Relaxed point defects in Ba4As2Se (Pnma)

Each is one defect in a periodic cell, named by the atoms that it adds and removes. Nearby atoms may have rearranged, and its site needn't be the most stable one. Unless it was free, the lattice is the bulk crystal's, which may come from another functional.

One Se vacancy (As24Ba48Se11), relaxed in r2SCAN:
83
Lattice="13.4452 0 0 13.4452 14.4227 0 13.4452 0 16.6749" pbc="T T T"
Ba 8.759 1.202 0.174
Ba 8.76 6.022 0.183
Ba 22.206 10.804 0.183
Ba 12.513 1.202 1.441
Ba 12.52 6.012 1.45
Ba 12.52 10.815 1.45
As 14.859 3.604 1.723
As 14.864 8.413 1.724
As 14.859 13.222 1.723
As 5.889 1.202 1.828
As 19.34 6.012 1.838
As 19.34 10.814 1.838
Se 10.22 3.605 2.528
Se 10.212 8.413 2.526
Se 23.666 13.221 2.528
Ba 16.552 1.202 3.274
Ba 16.55 6.008 3.269
Ba 16.55 10.818 3.269
Ba 7.005 3.602 3.506
Ba 20.439 8.413 3.517
Ba 20.45 13.224 3.506
Ba 13.756 3.608 4.832
Ba 13.758 8.413 4.83
Ba 27.201 13.218 4.832
Ba 9.845 1.202 5.071
Ba 9.839 6.016 5.052
Ba 23.285 10.811 5.052
Se 16.968 3.606 5.798
Se 16.968 8.413 5.794
Se 30.413 13.22 5.798
As 12.643 1.202 6.504
As 12.636 6.018 6.498
As 26.081 10.808 6.498
As 21.602 3.614 6.607
As 21.596 8.413 6.612
As 21.602 13.212 6.607
Ba 19.269 1.202 6.898
Ba 19.247 6.016 6.874
Ba 19.247 10.81 6.874
Ba 15.517 1.202 8.171
Ba 15.512 6.019 8.183
Ba 28.957 10.808 8.183
Ba 11.431 3.646 8.454
Ba 24.831 8.413 8.484
Ba 24.876 13.181 8.454
Ba 21.067 3.672 9.773
Ba 21.086 8.413 9.791
Ba 21.067 13.155 9.773
As 18.785 1.202 10.078
As 14.287 3.608 10.142
As 18.735 6.023 10.057
As 18.735 10.803 10.057
As 27.732 13.218 10.142
As 27.699 8.413 10.162
Se 23.368 6.024 10.879
Se 23.368 10.803 10.879
Ba 17.068 3.603 11.606
Ba 30.487 8.413 11.618
Ba 30.513 13.223 11.606
Ba 26.577 5.998 11.822
Ba 26.577 10.828 11.822
Ba 13.227 1.202 11.853
Ba 19.874 1.202 13.212
Ba 19.882 6.011 13.178
Ba 33.327 10.816 13.178
Ba 23.778 8.413 13.41
Ba 23.77 3.654 13.476
Ba 23.77 13.172 13.476
Se 16.634 1.202 14.13
Se 30.12 6.007 14.146
Se 30.12 10.82 14.146
As 25.461 1.202 14.927
As 20.97 3.62 14.891
As 25.487 6.022 14.949
As 20.986 8.413 14.86
As 25.487 10.805 14.949
As 34.415 13.207 14.891
Ba 27.821 3.609 15.221
Ba 27.828 8.413 15.217
Ba 27.821 13.218 15.221
Ba 18.103 3.612 16.529
Ba 31.559 8.413 16.523
Ba 31.548 13.214 16.529
